Relaxed structures: P63mc ZnS(0001)A [4H polytype] on Fm-3m Xe(111)

4 cells of ZnS(0001)A on 3 of Xe(111), with [2-1-10] along [1-21]; the film is strained by −1.2% and −1.2% in the plane and +0.9% along its normal. The learned potential PET-MAD placed the film on the substrate, for up to three pairs of terminations. DFT then relaxed up to 6 Å on each side of the interface, with the rest of the substrate held and the rest of the film rigid, and the same atoms of each slab alone.

The interface (32 S, 18 Xe and 32 Zn atoms), relaxed in r2SCAN+rVV10:
82
Lattice="0 7.4966 0 -6.4922 -3.7483 0 0 0 60.48" pbc="T T F"
Xe -2.173 1.24 7.459
Xe -4.337 4.989 7.459
Xe -0.009 4.989 7.459
Xe -2.176 -1.25 11.072
Xe -4.34 2.498 11.072
Xe -0.012 2.498 11.072
Xe -4.328 0 14.683
Xe 0 0 14.683
Xe -2.164 3.748 14.683
Xe -4.328 -2.499 18.216
Xe -2.164 1.249 18.216
Xe 0 4.998 18.216
Xe -1.96 6.312 21.74
Xe -4.163 2.62 21.816
Xe -6.309 -1.188 21.916
Xe -3.75 0.255 25.23
Xe -1.771 4.028 25.469
Xe -6.033 -3.407 26.393
S -5.69 0.504 28.499
Zn -4.79 -1.041 30.091
Zn -4.79 2.051 30.092
Zn -0.975 4.255 30.094
Zn -1.349 0.506 30.579
S -2.473 6.061 30.749
S -2.473 2.448 30.75
S -5.598 4.254 30.756
S -5.68 0.505 31.576
Zn -5.64 -3.244 33.166
Zn -2.444 -1.398 33.163
Zn -2.444 2.408 33.163
Zn -5.672 0.505 33.784
S -3.409 0.505 34.138
S -0.313 2.293 34.139
S -3.508 4.254 34.057
S -0.313 6.213 34.139
Zn -3.51 0.503 36.446
Zn -0.264 2.377 36.446
Zn -3.51 4.252 36.446
Zn -0.264 6.126 36.446
S -5.674 -3.245 37.255
S -2.428 -1.371 37.255
S -5.674 0.503 37.255
S -2.428 2.378 37.255
Zn -5.666 -3.245 39.575
Zn -2.42 -1.371 39.575
Zn -5.666 0.503 39.575
Zn -2.42 2.378 39.575
S -4.584 -1.371 40.385
S -1.338 0.504 40.385
S -4.584 2.378 40.385
S -1.338 4.252 40.385
Zn -4.587 -1.374 42.713
Zn -1.341 0.501 42.713
Zn -4.587 2.375 42.713
Zn -1.341 4.249 42.713
S -5.669 -3.248 43.523
S -2.422 -1.373 43.523
S -5.669 0.501 43.523
S -2.422 2.375 43.523
Zn -5.677 -3.248 45.843
Zn -2.431 -1.373 45.843
Zn -5.677 0.501 45.843
Zn -2.431 2.375 45.843
S -3.513 0.501 46.653
S -0.267 2.375 46.653
S -3.513 4.249 46.653
S -0.267 6.123 46.653
Zn -3.507 0.518 48.979
Zn -0.289 2.377 48.979
Zn -3.507 4.232 48.979
Zn -0.271 6.125 48.973
S -5.674 -3.231 49.795
S -2.453 -1.373 49.792
S -5.673 0.487 49.794
S -2.434 2.375 49.77
Zn -5.894 0.869 52.058
Zn -2.436 2.378 52.109
Zn -5.896 3.886 52.058
Zn -2.011 6.125 52.056
S -1.377 0.54 53.016
S -4.558 2.378 53.015
S -1.375 4.215 53.015

The strained slab of P63mc ZnS(0001)A [4H polytype] alone (32 S and 32 Zn atoms), relaxed in r2SCAN+rVV10:
64
Lattice="0 7.4966 0 -6.4922 -3.7483 0 0 0 38.4" pbc="T T F"
S -5.666 0.506 6.928
Zn -4.776 -1.036 8.53
Zn -4.776 2.048 8.53
Zn -0.955 4.255 8.53
Zn -1.338 0.507 9.035
S -2.46 2.45 9.194
S -5.585 4.254 9.194
S -2.46 6.059 9.193
S -5.666 0.506 10.015
Zn -5.63 -3.243 11.604
Zn -2.435 -1.398 11.604
Zn -2.435 2.41 11.604
Zn -5.664 0.506 12.222
S -3.5 4.254 12.496
S -3.401 0.506 12.576
S -0.304 2.294 12.577
S -0.304 6.215 12.577
Zn -3.501 0.506 14.883
Zn -0.255 2.38 14.883
Zn -3.501 4.254 14.883
Zn -0.255 6.128 14.883
S -5.665 -3.243 15.693
S -2.419 -1.369 15.693
S -5.665 0.506 15.693
S -2.419 2.38 15.693
Zn -5.657 -3.243 18.012
Zn -2.411 -1.368 18.012
Zn -5.657 0.506 18.012
Zn -2.411 2.38 18.012
S -4.575 -1.368 18.823
S -1.329 0.506 18.823
S -4.575 2.38 18.823
S -1.329 4.254 18.823
Zn -4.577 -1.371 21.151
Zn -1.331 0.503 21.151
Zn -4.577 2.377 21.151
Zn -1.331 4.251 21.151
S -5.659 -3.245 21.961
S -2.413 -1.371 21.961
S -5.659 0.503 21.961
S -2.413 2.377 21.961
Zn -5.668 -3.245 24.28
Zn -2.422 -1.371 24.28
Zn -5.668 0.503 24.28
Zn -2.422 2.377 24.28
S -3.504 0.503 25.091
S -0.258 2.378 25.091
S -3.504 4.252 25.091
S -0.258 6.126 25.091
Zn -3.498 0.521 27.417
Zn -0.28 2.38 27.417
Zn -3.498 4.234 27.417
Zn -0.262 6.127 27.41
S -5.664 -3.228 28.233
S -2.444 -1.371 28.23
S -5.663 0.49 28.232
S -2.425 2.378 28.207
Zn -5.884 0.871 30.495
Zn -2.427 2.381 30.546
Zn -5.886 3.889 30.496
Zn -2.002 6.128 30.493
S -1.368 0.542 31.453
S -4.549 2.38 31.452
S -1.365 4.217 31.453

The interface (32 S, 18 Xe and 32 Zn atoms), relaxed in r2SCAN+rVV10:
82
Lattice="0 7.4966 0 -6.4922 -3.7483 0 0 0 60.48" pbc="T T F"
Xe -2.173 1.24 7.358
Xe -4.337 4.989 7.358
Xe -0.009 4.989 7.358
Xe -2.176 -1.25 10.971
Xe -4.34 2.498 10.971
Xe -0.012 2.498 10.971
Xe -4.328 0 14.582
Xe 0 0 14.582
Xe -2.164 3.748 14.582
Xe -4.328 -2.499 18.116
Xe -2.164 1.249 18.116
Xe 0 4.998 18.116
Xe -6.45 -1.527 21.61
Xe -2.131 6.013 21.723
Xe -4.269 2.275 22.127
Xe -0.278 4.145 25.235
Xe -2.17 0.33 25.7
Xe -4.331 3.707 27.103
S -5.001 -0.181 28.609
Zn -5.955 -1.841 30.053
Zn -3.094 -0.19 30.059
Zn -5.956 1.469 30.056
S -0.676 -0.19 30.543
Zn -2.841 3.556 30.962
S -3.93 -2.05 31.217
S -3.93 1.667 31.221
S -0.659 3.559 31.213
Zn -0.675 -0.199 33.021
Zn -3.939 -2.041 33.524
Zn -3.938 1.644 33.527
Zn -0.637 3.549 33.521
S -6.128 -2.147 34.193
S -2.753 -0.199 34.195
S -6.127 1.749 34.194
S -2.837 3.55 34.257
Zn -6.084 -2.074 36.531
Zn -2.838 -0.199 36.531
Zn -6.084 1.675 36.531
Zn -2.838 3.549 36.531
S -5.002 -0.199 37.342
S -1.756 1.675 37.342
S -5.002 3.549 37.342
S -1.756 5.423 37.342
Zn -5.005 -0.202 39.669
Zn -1.758 1.672 39.669
Zn -5.005 3.546 39.669
Zn -1.758 5.42 39.669
S -6.087 -2.076 40.48
S -2.841 -0.202 40.48
S -6.087 1.672 40.48
S -2.841 3.546 40.48
Zn -6.095 -2.076 42.799
Zn -2.849 -0.202 42.799
Zn -6.095 1.672 42.799
Zn -2.849 3.546 42.799
S -3.931 -2.076 43.61
S -0.685 -0.202 43.61
S -3.931 1.672 43.61
S -0.685 3.547 43.61
Zn -3.928 -2.074 45.937
Zn -0.682 -0.2 45.937
Zn -3.928 1.675 45.937
Zn -0.682 3.549 45.937
S -6.092 -2.074 46.747
S -2.846 -0.199 46.747
S -6.092 1.675 46.747
S -2.846 3.549 46.747
Zn -6.092 -2.082 49.066
Zn -2.853 -0.198 49.078
Zn -6.092 1.687 49.066
Zn -2.865 3.551 49.066
S -5.014 -0.198 49.888
S -1.773 1.674 49.885
S -5.017 3.551 49.85
S -1.773 5.427 49.886
Zn -5.444 -0.194 52.158
Zn -1.563 2.043 52.157
Zn -5.021 3.554 52.195
Zn -1.563 5.057 52.157
S -6.08 -2.107 53.114
S -6.082 1.719 53.113
S -2.902 3.551 53.112

The strained slab of P63mc ZnS(0001)A [4H polytype] alone (32 S and 32 Zn atoms), relaxed in r2SCAN+rVV10:
64
Lattice="0 7.4966 0 -6.4922 -3.7483 0 0 0 38.4" pbc="T T F"
S -5 -0.21 6.935
Zn -5.952 -1.86 8.389
Zn -3.097 -0.212 8.39
Zn -5.953 1.438 8.39
S -0.673 -0.211 8.878
Zn -2.836 3.537 9.334
S -3.929 -2.069 9.553
S -3.928 1.646 9.552
S -0.653 3.536 9.553
Zn -0.673 -0.213 11.349
Zn -3.939 -2.053 11.86
Zn -3.939 1.628 11.86
Zn -0.633 3.536 11.86
S -6.127 -2.162 12.528
S -2.75 -0.213 12.527
S -6.127 1.737 12.527
S -2.837 3.536 12.589
Zn -6.084 -2.088 14.864
Zn -2.838 -0.213 14.864
Zn -6.084 1.661 14.864
Zn -2.838 3.535 14.864
S -5.001 -0.213 15.675
S -1.755 1.661 15.675
S -5.001 3.535 15.675
S -1.755 5.409 15.675
Zn -5.004 -0.216 18.002
Zn -1.758 1.658 18.002
Zn -5.004 3.532 18.002
Zn -1.758 5.406 18.002
S -6.086 -2.09 18.812
S -2.84 -0.216 18.812
S -6.086 1.658 18.812
S -2.84 3.532 18.812
Zn -6.095 -2.09 21.132
Zn -2.849 -0.216 21.132
Zn -6.095 1.658 21.132
Zn -2.849 3.532 21.132
S -3.931 -2.09 21.942
S -0.685 -0.216 21.942
S -3.931 1.658 21.942
S -0.685 3.532 21.942
Zn -3.928 -2.088 24.27
Zn -0.681 -0.214 24.27
Zn -3.928 1.66 24.27
Zn -0.681 3.535 24.27
S -6.092 -2.088 25.08
S -2.846 -0.214 25.08
S -6.092 1.661 25.08
S -2.846 3.535 25.08
Zn -6.092 -2.096 27.398
Zn -2.853 -0.212 27.411
Zn -6.092 1.672 27.399
Zn -2.865 3.536 27.398
S -5.013 -0.212 28.221
S -1.772 1.66 28.218
S -5.016 3.537 28.183
S -1.772 5.413 28.219
Zn -5.444 -0.208 30.491
Zn -1.562 2.029 30.49
Zn -5.021 3.54 30.528
Zn -1.562 5.043 30.489
S -6.079 -2.122 31.447
S -6.081 1.705 31.445
S -2.901 3.537 31.445
